Relaxed structures: R-3m NaLuS2(0001) on I4/mmm Bi2O2Se(101)

4 cells of NaLuS2(0001) on 2 of Bi2O2Se(101), with [11-20] along [010]; the film is strained by +0.5% and −4.2% in the plane and +1.5% along its normal. The learned potential PET-MAD placed the film on the substrate, for up to three pairs of terminations. DFT then relaxed up to 6 Å on each side of the interface, with the rest of the substrate held and the rest of the film rigid, and the same atoms of each slab alone.

The interface (24 Bi, 12 Lu, 12 Na, 24 O, 24 S and 12 Se atoms), relaxed in r2SCAN+rVV10:
108
Lattice="3.8845 0 0 0 12.8263 0 0 0 56" pbc="T T F"
Bi 3.869 1.358 7.411
Bi 1.927 7.771 7.411
O 1.941 2.593 7.587
O 3.883 9.007 7.587
Se 0.006 5.836 8.511
Se 1.948 12.25 8.511
O 3.884 2.232 9.39
O 1.942 8.645 9.39
Bi 1.94 3.426 9.6
Bi 3.882 9.839 9.6
Bi 3.884 0.46 10.986
Bi 1.941 6.873 10.986
O 1.942 1.754 11.271
O 0 8.167 11.271
Se 0 4.706 12.191
Se 1.942 11.119 12.191
O 0 1.205 13.117
O 1.942 7.618 13.117
Bi 1.942 2.407 13.499
Bi 0 8.82 13.499
Bi 1.942 5.828 14.586
Bi 0 12.241 14.586
O 1.942 0.617 14.968
O 0 7.03 14.968
Se 0 3.529 15.893
Se 1.942 9.942 15.893
O 0 0.029 16.819
O 1.942 6.442 16.819
Bi 1.942 1.231 17.201
Bi 0 7.644 17.201
Bi 1.942 4.652 18.288
Bi 0 11.065 18.288
O 0 5.854 18.67
O 1.942 12.267 18.67
Se 0 2.353 19.596
Se 1.942 8.766 19.596
O 1.942 5.265 20.521
O 0 11.678 20.521
Bi 1.942 0.054 20.903
Bi 0 6.467 20.903
Bi 1.942 3.475 21.99
Bi 0 9.888 21.99
O 0 4.677 22.372
O 1.942 11.09 22.372
Se 0.016 1.153 23.277
Se 1.927 7.566 23.278
O 1.984 4.122 24.225
O 3.844 10.534 24.226
Bi 0.069 5.379 24.537
Bi 1.875 11.792 24.538
Bi 2.049 2.429 25.79
Bi 3.781 8.844 25.791
O 0.1 3.583 26.079
O 1.845 9.996 26.082
Se 1.924 6.349 27.029
Se 0.019 12.761 27.023
O 2.088 3.083 27.887
O 3.742 9.501 27.889
Bi 0.242 4.334 28.198
Bi 1.708 10.748 28.2
Na 2.694 1.336 29.225
Na 3.164 7.745 29.223
S 0.894 2.442 30.913
S 2.925 5.608 30.905
S 1.083 8.854 30.91
S 2.938 12.021 30.903
Lu 0.978 0.25 32.392
Lu 2.881 3.47 32.419
Lu 1 6.663 32.393
Lu 2.981 9.883 32.416
S 2.914 1.294 33.901
S 0.957 4.512 33.917
S 2.949 7.709 33.901
S 1.021 10.924 33.916
Na 0.989 2.346 35.72
Na 2.932 5.552 35.72
Na 0.989 8.759 35.72
Na 2.932 11.966 35.72
S 0.989 0.227 37.53
S 2.931 3.434 37.53
S 0.989 6.64 37.53
S 2.931 9.847 37.53
Lu 2.932 1.277 39.037
Lu 0.99 4.484 39.037
Lu 2.932 7.69 39.037
Lu 0.99 10.897 39.037
S 0.989 2.328 40.544
S 2.932 5.535 40.544
S 0.989 8.741 40.544
S 2.932 11.948 40.544
Na 0.989 0.208 42.353
Na 2.932 3.415 42.353
Na 0.989 6.621 42.353
Na 2.932 9.828 42.353
S 2.931 1.252 44.148
S 0.988 4.471 44.137
S 2.931 7.666 44.148
S 0.988 10.884 44.137
Lu 0.988 2.319 45.659
Lu 2.93 5.493 45.653
Lu 0.988 8.733 45.659
Lu 2.93 11.906 45.653
S 0.988 0.12 47.19
S 2.932 3.363 47.161
S 0.988 6.533 47.19
S 2.932 9.776 47.161
Na 2.933 1.187 48.59
Na 2.933 7.6 48.59

The strained slab of R-3m NaLuS2(0001) alone (12 Lu, 12 Na and 24 S atoms), relaxed in r2SCAN+rVV10:
48
Lattice="3.8845 0 0 0 12.8263 0 0 0 33.6" pbc="T T F"
Na 2.934 1.382 7.239
Na 2.936 7.794 7.238
S 0.992 2.449 8.653
S 2.934 5.613 8.674
S 0.993 8.862 8.652
S 2.935 12.026 8.673
Lu 0.993 0.243 10.162
Lu 2.934 3.49 10.176
Lu 0.992 6.656 10.162
Lu 2.935 9.903 10.175
S 2.934 1.312 11.664
S 0.992 4.505 11.677
S 2.934 7.726 11.664
S 0.992 10.918 11.676
Na 0.993 2.351 13.482
Na 2.935 5.558 13.482
Na 0.993 8.764 13.482
Na 2.935 11.971 13.482
S 0.992 0.233 15.292
S 2.934 3.439 15.292
S 0.992 6.646 15.292
S 2.934 9.852 15.292
Lu 2.935 1.282 16.799
Lu 0.993 4.489 16.799
Lu 2.935 7.695 16.799
Lu 0.993 10.902 16.799
S 0.993 2.333 18.306
S 2.935 5.54 18.306
S 0.993 8.747 18.306
S 2.935 11.953 18.306
Na 0.993 0.213 20.116
Na 2.935 3.42 20.116
Na 0.993 6.626 20.116
Na 2.935 9.833 20.116
S 2.934 1.258 21.91
S 0.992 4.476 21.899
S 2.934 7.671 21.91
S 0.992 10.89 21.899
Lu 0.991 2.325 23.422
Lu 2.933 5.498 23.415
Lu 0.991 8.738 23.422
Lu 2.933 11.911 23.415
S 2.935 3.368 24.923
S 2.935 9.781 24.923
S 0.991 0.125 24.952
S 0.991 6.538 24.952
Na 2.936 1.192 26.353
Na 2.936 7.605 26.353
